Relaxed structures from a DFT study of these cases:
- the reaction MoO2Cl2 → MoO2Cl* + Cl* on bare Cu(111)
- MoO2Cl2 adsorbed on bare Cu(111)

They can include metastable forms and reference structures, such as a clean host or a free molecule. Learned potentials proposed many of the starting structures, and made any amorphous part.

A slab (Cl2Cu64MoO2), relaxed in r2SCAN+rVV10 with the first 32 atoms held:
69
Lattice="10.07 0 0 -5.035 8.7209 0 0 0 25" pbc="T T F"
Cu 0 1.454 6
Cu 2.518 1.454 6
Cu 5.035 1.454 6
Cu 7.552 1.454 6
Cu -1.259 3.634 6
Cu 1.259 3.634 6
Cu 3.776 3.634 6
Cu 6.294 3.634 6
Cu -2.518 5.814 6
Cu 0 5.814 6
Cu 2.518 5.814 6
Cu 5.035 5.814 6
Cu -3.776 7.994 6
Cu -1.259 7.994 6
Cu 1.259 7.994 6
Cu 3.776 7.994 6
Cu 1.259 0.727 8.056
Cu 3.776 0.727 8.056
Cu 6.294 0.727 8.056
Cu 8.811 0.727 8.056
Cu 0 2.907 8.056
Cu 2.518 2.907 8.056
Cu 5.035 2.907 8.056
Cu 7.552 2.907 8.056
Cu -1.259 5.087 8.056
Cu 1.259 5.087 8.056
Cu 3.776 5.087 8.056
Cu 6.294 5.087 8.056
Cu -2.518 7.267 8.056
Cu 0 7.267 8.056
Cu 2.518 7.267 8.056
Cu 5.035 7.267 8.056
Cu 5.013 0.014 10.129
Cu 7.548 0.004 10.107
Cu 10.052 0.011 10.104
Cu 1.241 2.175 10.106
Cu 3.796 2.181 10.115
Cu 6.299 2.166 10.14
Cu 8.804 2.175 10.105
Cu -0.001 4.366 10.092
Cu 2.517 4.365 10.085
Cu 5.029 4.361 10.088
Cu 7.55 4.359 10.082
Cu 1.256 6.54 10.072
Cu 6.286 6.542 10.092
Cu -1.259 6.555 10.11
Cu 3.766 6.566 10.129
Cu -2.514 8.718 10.112
Cu 2.518 1.478 12.099
Cu -1.264 3.672 12.1
Cu 1.269 3.655 12.121
Cu 3.767 3.662 12.12
Cu 6.288 3.669 12.116
Cu -2.548 5.793 12.117
Cu 0.005 5.792 12.13
Cu 2.504 5.807 12.143
Cu 5.023 5.808 12.132
Cu 1.238 7.941 12.09
Cu -3.796 7.972 12.088
Cu 0.055 1.495 12.169
Cu 5.039 1.501 12.245
Cu 7.544 1.478 12.174
Cu -1.328 7.96 12.212
Cu 3.762 7.956 12.196
Cl 8.903 0.802 14.012
O 5.277 1.462 14.311
O -1.36 7.862 14.261
Mo 0.272 8.449 14.317
Cl 1.527 7.416 15.887

A slab (Cl2Cu64MoO2), relaxed in r2SCAN+rVV10 with the first 32 atoms held:
69
Lattice="10.07 0 0 -5.035 8.7209 0 0 0 25" pbc="T T F"
Cu 0 1.454 6
Cu 2.518 1.454 6
Cu 5.035 1.454 6
Cu 7.552 1.454 6
Cu -1.259 3.634 6
Cu 1.259 3.634 6
Cu 3.776 3.634 6
Cu 6.294 3.634 6
Cu -2.518 5.814 6
Cu 0 5.814 6
Cu 2.518 5.814 6
Cu 5.035 5.814 6
Cu -3.776 7.994 6
Cu -1.259 7.994 6
Cu 1.259 7.994 6
Cu 3.776 7.994 6
Cu 1.259 0.727 8.056
Cu 3.776 0.727 8.056
Cu 6.294 0.727 8.056
Cu 8.811 0.727 8.056
Cu 0 2.907 8.056
Cu 2.518 2.907 8.056
Cu 5.035 2.907 8.056
Cu 7.552 2.907 8.056
Cu -1.259 5.087 8.056
Cu 1.259 5.087 8.056
Cu 3.776 5.087 8.056
Cu 6.294 5.087 8.056
Cu -2.518 7.267 8.056
Cu 0 7.267 8.056
Cu 2.518 7.267 8.056
Cu 5.035 7.267 8.056
Cu 2.509 0.016 10.12
Cu 5.032 0.001 10.093
Cu 7.549 0.024 10.127
Cu 10.06 0.006 10.083
Cu 1.272 2.183 10.095
Cu 3.757 2.178 10.12
Cu 6.294 2.191 10.105
Cu 8.801 2.184 10.109
Cu -0.029 4.348 10.119
Cu 2.5 4.366 10.093
Cu 5.044 4.356 10.112
Cu 7.548 4.353 10.117
Cu -1.269 6.539 10.087
Cu 1.252 6.538 10.089
Cu 3.767 6.548 10.087
Cu 6.283 6.549 10.096
Cu 0.016 1.448 12.095
Cu 5.033 1.43 12.094
Cu 1.245 3.652 12.138
Cu 3.749 3.658 12.112
Cu -2.529 5.85 12.106
Cu -0.006 5.827 12.122
Cu 2.51 5.826 12.123
Cu 5.01 5.837 12.126
Cu -3.798 7.989 12.136
Cu -1.24 7.966 12.122
Cu 1.254 7.975 12.129
Cu 3.776 7.991 12.137
Cu 2.565 1.427 12.238
Cu 7.544 1.408 12.187
Cu -1.243 3.651 12.208
Cu 6.225 3.674 12.174
Cl 7.403 2.911 14.011
O 2.614 1.332 14.279
Mo 0.939 1.804 14.398
Cl 0.784 3.948 15.157
O 0.036 0.693 15.283

A slab (Cl2Cu64MoO2), relaxed in r2SCAN+rVV10 with the first 32 atoms held:
69
Lattice="10.07 0 0 -5.035 8.7209 0 0 0 25" pbc="T T F"
Cu 0 1.454 6
Cu 2.518 1.454 6
Cu 5.035 1.454 6
Cu 7.552 1.454 6
Cu -1.259 3.634 6
Cu 1.259 3.634 6
Cu 3.776 3.634 6
Cu 6.294 3.634 6
Cu -2.518 5.814 6
Cu 0 5.814 6
Cu 2.518 5.814 6
Cu 5.035 5.814 6
Cu -3.776 7.994 6
Cu -1.259 7.994 6
Cu 1.259 7.994 6
Cu 3.776 7.994 6
Cu 1.259 0.727 8.056
Cu 3.776 0.727 8.056
Cu 6.294 0.727 8.056
Cu 8.811 0.727 8.056
Cu 0 2.907 8.056
Cu 2.518 2.907 8.056
Cu 5.035 2.907 8.056
Cu 7.552 2.907 8.056
Cu -1.259 5.087 8.056
Cu 1.259 5.087 8.056
Cu 3.776 5.087 8.056
Cu 6.294 5.087 8.056
Cu -2.518 7.267 8.056
Cu 0 7.267 8.056
Cu 2.518 7.267 8.056
Cu 5.035 7.267 8.056
Cu 2.518 0.005 10.095
Cu 5.032 0.005 10.079
Cu 7.55 0.008 10.109
Cu 10.054 0.007 10.114
Cu 1.237 2.176 10.11
Cu 3.775 2.185 10.086
Cu 6.304 2.171 10.129
Cu 8.807 2.173 10.105
Cu -0.007 4.378 10.12
Cu 2.518 4.374 10.096
Cu 5.024 4.368 10.089
Cu 7.543 4.363 10.093
Cu -1.253 6.541 10.119
Cu 1.245 6.528 10.1
Cu 6.286 6.55 10.086
Cu 3.768 6.57 10.122
Cu 2.531 1.464 12.122
Cu 5.015 1.455 12.139
Cu -1.296 3.647 12.094
Cu 1.274 3.645 12.11
Cu 3.776 3.631 12.118
Cu 6.264 3.646 12.132
Cu -2.566 5.812 12.124
Cu 5.038 5.811 12.121
Cu -3.756 7.984 12.105
Cu -1.27 8.018 12.137
Cu 1.226 7.989 12.089
Cu 0.053 1.49 12.172
Cu 7.5 1.484 12.194
Cu -0.066 5.786 12.236
Cu 2.528 5.815 12.151
Cu 3.768 7.975 12.204
Cl 8.877 0.859 14.015
O -0.197 5.848 14.276
Mo 1.08 7.032 14.385
Cl 3.02 6.012 15.041
O 0.644 8.371 15.309

A slab (Cl2Cu64MoO2), relaxed in r2SCAN+rVV10 with the first 32 atoms held:
69
Lattice="10.07 0 0 -5.035 8.7209 0 0 0 25" pbc="T T F"
Cu 0 1.454 6
Cu 2.518 1.454 6
Cu 5.035 1.454 6
Cu 7.552 1.454 6
Cu -1.259 3.634 6
Cu 1.259 3.634 6
Cu 3.776 3.634 6
Cu 6.294 3.634 6
Cu -2.518 5.814 6
Cu 0 5.814 6
Cu 2.518 5.814 6
Cu 5.035 5.814 6
Cu -3.776 7.994 6
Cu -1.259 7.994 6
Cu 1.259 7.994 6
Cu 3.776 7.994 6
Cu 1.259 0.727 8.056
Cu 3.776 0.727 8.056
Cu 6.294 0.727 8.056
Cu 8.811 0.727 8.056
Cu 0 2.907 8.056
Cu 2.518 2.907 8.056
Cu 5.035 2.907 8.056
Cu 7.552 2.907 8.056
Cu -1.259 5.087 8.056
Cu 1.259 5.087 8.056
Cu 3.776 5.087 8.056
Cu 6.294 5.087 8.056
Cu -2.518 7.267 8.056
Cu 0 7.267 8.056
Cu 2.518 7.267 8.056
Cu 5.035 7.267 8.056
Cu 5.012 0.006 10.072
Cu 7.569 0.017 10.076
Cu 10.064 0.005 10.102
Cu 1.247 2.172 10.107
Cu 3.78 2.19 10.094
Cu 6.305 2.164 10.134
Cu 8.812 2.17 10.103
Cu -0.004 4.364 10.095
Cu 2.52 4.386 10.119
Cu 5.025 4.362 10.089
Cu 7.544 4.363 10.094
Cu 1.254 6.529 10.103
Cu 6.282 6.542 10.093
Cu -1.27 6.553 10.106
Cu -2.504 8.717 10.124
Cu 3.753 6.559 10.151
Cu 1.27 8.053 12.006
Cu 2.536 1.461 12.125
Cu -1.285 3.642 12.09
Cu 1.263 3.635 12.112
Cu 3.77 3.638 12.127
Cu 6.263 3.637 12.134
Cu -2.577 5.79 12.133
Cu -0.05 5.758 12.113
Cu 5.021 5.8 12.128
Cu -3.762 7.976 12.099
Cu 0.061 1.484 12.173
Cu 5.016 1.45 12.16
Cu 7.527 1.498 12.198
Cu -1.268 7.995 12.234
Cu 3.788 7.98 12.183
Cu 2.48 5.836 12.282
O -0.869 6.719 13.946
Cl 8.912 0.792 14.018
Mo 0.724 7.443 14.284
Cl 2.313 5.851 14.834
O 5.725 0.101 15.247

A slab (Cl2Cu64MoO2), relaxed in r2SCAN+rVV10 with the first 32 atoms held:
69
Lattice="10.07 0 0 -5.035 8.7209 0 0 0 25" pbc="T T F"
Cu 0 1.454 6
Cu 2.518 1.454 6
Cu 5.035 1.454 6
Cu 7.552 1.454 6
Cu -1.259 3.634 6
Cu 1.259 3.634 6
Cu 3.776 3.634 6
Cu 6.294 3.634 6
Cu -2.518 5.814 6
Cu 0 5.814 6
Cu 2.518 5.814 6
Cu 5.035 5.814 6
Cu -3.776 7.994 6
Cu -1.259 7.994 6
Cu 1.259 7.994 6
Cu 3.776 7.994 6
Cu 1.259 0.727 8.056
Cu 3.776 0.727 8.056
Cu 6.294 0.727 8.056
Cu 8.811 0.727 8.056
Cu 0 2.907 8.056
Cu 2.518 2.907 8.056
Cu 5.035 2.907 8.056
Cu 7.552 2.907 8.056
Cu -1.259 5.087 8.056
Cu 1.259 5.087 8.056
Cu 3.776 5.087 8.056
Cu 6.294 5.087 8.056
Cu -2.518 7.267 8.056
Cu 0 7.267 8.056
Cu 2.518 7.267 8.056
Cu 5.035 7.267 8.056
Cu 5.02 0.002 10.1
Cu 7.544 0.002 10.106
Cu 10.053 0.002 10.103
Cu 1.248 2.181 10.078
Cu 3.767 2.184 10.089
Cu 6.299 2.173 10.11
Cu 8.798 2.176 10.103
Cu -0.006 4.383 10.12
Cu 2.51 4.362 10.088
Cu 5.03 4.365 10.091
Cu 7.548 4.366 10.09
Cu -3.779 6.545 10.09
Cu 1.248 6.538 10.1
Cu -1.251 6.552 10.148
Cu 3.768 6.56 10.109
Cu -2.508 8.716 10.119
Cu 0.01 1.469 12.111
Cu 2.495 1.482 12.117
Cu 5.015 1.493 12.099
Cu -1.277 3.63 12.116
Cu 1.264 3.614 12.117
Cu 3.772 3.64 12.13
Cu 6.281 3.645 12.133
Cu -2.553 5.802 12.111
Cu 2.534 5.79 12.094
Cu 5.031 5.81 12.132
Cu -3.796 7.994 12.116
Cu 1.238 7.996 12.092
Cu 7.545 1.482 12.177
Cu 0.008 5.774 12.241
Cu -1.299 8.035 12.237
Cu 3.79 7.989 12.18
Cl 7.639 0.017 14.234
O 0.193 5.769 14.292
O -1.238 8.186 14.281
Mo 0.331 7.483 14.493
Cl 0.869 7.84 16.687

A slab (Cl2Cu64MoO2), relaxed in r2SCAN+rVV10 with the first 32 atoms held:
69
Lattice="10.07 0 0 -5.035 8.7209 0 0 0 25" pbc="T T F"
Cu 0 1.454 6
Cu 2.518 1.454 6
Cu 5.035 1.454 6
Cu 7.552 1.454 6
Cu -1.259 3.634 6
Cu 1.259 3.634 6
Cu 3.776 3.634 6
Cu 6.294 3.634 6
Cu -2.518 5.814 6
Cu 0 5.814 6
Cu 2.518 5.814 6
Cu 5.035 5.814 6
Cu -3.776 7.994 6
Cu -1.259 7.994 6
Cu 1.259 7.994 6
Cu 3.776 7.994 6
Cu 1.259 0.727 8.056
Cu 3.776 0.727 8.056
Cu 6.294 0.727 8.056
Cu 8.811 0.727 8.056
Cu 0 2.907 8.056
Cu 2.518 2.907 8.056
Cu 5.035 2.907 8.056
Cu 7.552 2.907 8.056
Cu -1.259 5.087 8.056
Cu 1.259 5.087 8.056
Cu 3.776 5.087 8.056
Cu 6.294 5.087 8.056
Cu -2.518 7.267 8.056
Cu 0 7.267 8.056
Cu 2.518 7.267 8.056
Cu 5.035 7.267 8.056
Cu 2.511 0.007 10.087
Cu 5.035 0.007 10.094
Cu 7.541 0.008 10.094
Cu 10.064 0.008 10.087
Cu 1.252 2.189 10.083
Cu 3.781 2.176 10.11
Cu 6.287 2.174 10.117
Cu 8.795 2.177 10.109
Cu -0.005 4.382 10.12
Cu 2.51 4.381 10.119
Cu 5.027 4.363 10.093
Cu 7.548 4.363 10.094
Cu -1.253 6.537 10.11
Cu 1.253 6.53 10.136
Cu 3.758 6.537 10.108
Cu -3.783 6.55 10.086
Cu 0.002 1.46 12.13
Cu 2.498 1.459 12.129
Cu -1.277 3.631 12.119
Cu 1.251 3.61 12.111
Cu 3.778 3.631 12.119
Cu 6.285 3.658 12.116
Cu -2.552 5.818 12.118
Cu 5.053 5.818 12.117
Cu -3.785 8.003 12.126
Cu -1.305 8.011 12.093
Cu 1.253 7.987 12.103
Cu 3.805 8.011 12.096
Cu 5.001 1.472 12.178
Cu 7.57 1.472 12.174
Cu -0.054 5.81 12.236
Cu 2.556 5.809 12.231
Cl 6.247 0.79 14.231
O -0.145 5.936 14.29
O 2.656 5.909 14.281
Mo 1.265 6.917 14.495
Cl 1.302 7.561 16.69

A slab (Cl2Cu64MoO2), relaxed in r2SCAN+rVV10 with the first 32 atoms held:
69
Lattice="10.07 0 0 -5.035 8.7209 0 0 0 25" pbc="T T F"
Cu 0 1.454 6
Cu 2.518 1.454 6
Cu 5.035 1.454 6
Cu 7.552 1.454 6
Cu -1.259 3.634 6
Cu 1.259 3.634 6
Cu 3.776 3.634 6
Cu 6.294 3.634 6
Cu -2.518 5.814 6
Cu 0 5.814 6
Cu 2.518 5.814 6
Cu 5.035 5.814 6
Cu -3.776 7.994 6
Cu -1.259 7.994 6
Cu 1.259 7.994 6
Cu 3.776 7.994 6
Cu 1.259 0.727 8.056
Cu 3.776 0.727 8.056
Cu 6.294 0.727 8.056
Cu 8.811 0.727 8.056
Cu 0 2.907 8.056
Cu 2.518 2.907 8.056
Cu 5.035 2.907 8.056
Cu 7.552 2.907 8.056
Cu -1.259 5.087 8.056
Cu 1.259 5.087 8.056
Cu 3.776 5.087 8.056
Cu 6.294 5.087 8.056
Cu -2.518 7.267 8.056
Cu 0 7.267 8.056
Cu 2.518 7.267 8.056
Cu 5.035 7.267 8.056
Cu 5.017 0.007 10.132
Cu 7.542 0.006 10.092
Cu 10.064 0.004 10.087
Cu 1.252 2.184 10.083
Cu 3.788 2.197 10.148
Cu 6.281 2.175 10.087
Cu 8.8 2.19 10.089
Cu -2.521 4.378 10.098
Cu -0.011 4.378 10.108
Cu 2.526 4.354 10.119
Cu 5.017 4.361 10.094
Cu -3.768 6.533 10.118
Cu -1.267 6.54 10.114
Cu 1.234 6.535 10.099
Cu 3.772 6.541 10.091
Cu -2.512 8.718 10.108
Cu -0.011 1.456 12.132
Cu 2.474 1.458 12.105
Cu 7.573 1.455 12.123
Cu -1.265 3.604 12.125
Cu 1.234 3.625 12.112
Cu 6.319 3.649 12.088
Cu 2.511 5.836 12.11
Cu 5.023 5.838 12.123
Cu -3.82 8.017 12.119
Cu 1.294 7.989 12.103
Cu 3.771 8 12.128
Cu 5.047 1.419 12.211
Cu 3.731 3.674 12.235
Cu -2.562 5.8 12.207
Cu 0.022 5.792 12.179
Cu -1.292 8.02 12.164
Cl -1.216 6.578 14.005
O 5.235 1.362 14.271
Mo 5.388 3.091 14.3
O 3.816 3.824 14.305
Cl 6.851 3.91 15.816

A slab (Cl2Cu64MoO2), relaxed in r2SCAN+rVV10 with the first 32 atoms held:
69
Lattice="10.07 0 0 -5.035 8.7209 0 0 0 25" pbc="T T F"
Cu 0 1.454 6
Cu 2.518 1.454 6
Cu 5.035 1.454 6
Cu 7.552 1.454 6
Cu -1.259 3.634 6
Cu 1.259 3.634 6
Cu 3.776 3.634 6
Cu 6.294 3.634 6
Cu -2.518 5.814 6
Cu 0 5.814 6
Cu 2.518 5.814 6
Cu 5.035 5.814 6
Cu -3.776 7.994 6
Cu -1.259 7.994 6
Cu 1.259 7.994 6
Cu 3.776 7.994 6
Cu 1.259 0.727 8.056
Cu 3.776 0.727 8.056
Cu 6.294 0.727 8.056
Cu 8.811 0.727 8.056
Cu 0 2.907 8.056
Cu 2.518 2.907 8.056
Cu 5.035 2.907 8.056
Cu 7.552 2.907 8.056
Cu -1.259 5.087 8.056
Cu 1.259 5.087 8.056
Cu 3.776 5.087 8.056
Cu 6.294 5.087 8.056
Cu -2.518 7.267 8.056
Cu 0 7.267 8.056
Cu 2.518 7.267 8.056
Cu 5.035 7.267 8.056
Cu -0.006 0.009 10.114
Cu 2.505 0.008 10.114
Cu 5.036 0.008 10.095
Cu 7.546 0.004 10.076
Cu -1.244 2.183 10.119
Cu 1.249 2.178 10.117
Cu 3.758 2.176 10.126
Cu 6.285 2.195 10.085
Cu 7.545 4.338 10.138
Cu -0.02 4.358 10.114
Cu 2.513 4.367 10.082
Cu 5.047 4.355 10.109
Cu -1.266 6.54 10.089
Cu 1.255 6.547 10.092
Cu 3.77 6.544 10.087
Cu -3.783 6.561 10.116
Cu 5.031 1.435 12.121
Cu 7.529 1.409 12.085
Cu 1.277 3.677 12.1
Cu 3.75 3.658 12.114
Cu -2.516 5.829 12.104
Cu 0.007 5.843 12.122
Cu 2.508 5.827 12.13
Cu 5.006 5.825 12.112
Cu -1.238 7.982 12.112
Cu 1.249 7.995 12.144
Cu 3.738 7.976 12.115
Cu -0.039 1.453 12.175
Cu 2.553 1.483 12.185
Cu 6.234 3.65 12.228
Cu -1.223 3.666 12.223
Cu -3.783 7.946 12.187
Cl 1.271 0.728 14.003
Mo 7.558 2.493 14.295
O -1.102 3.505 14.28
O 6.132 3.481 14.306
Cl 7.578 0.809 15.804
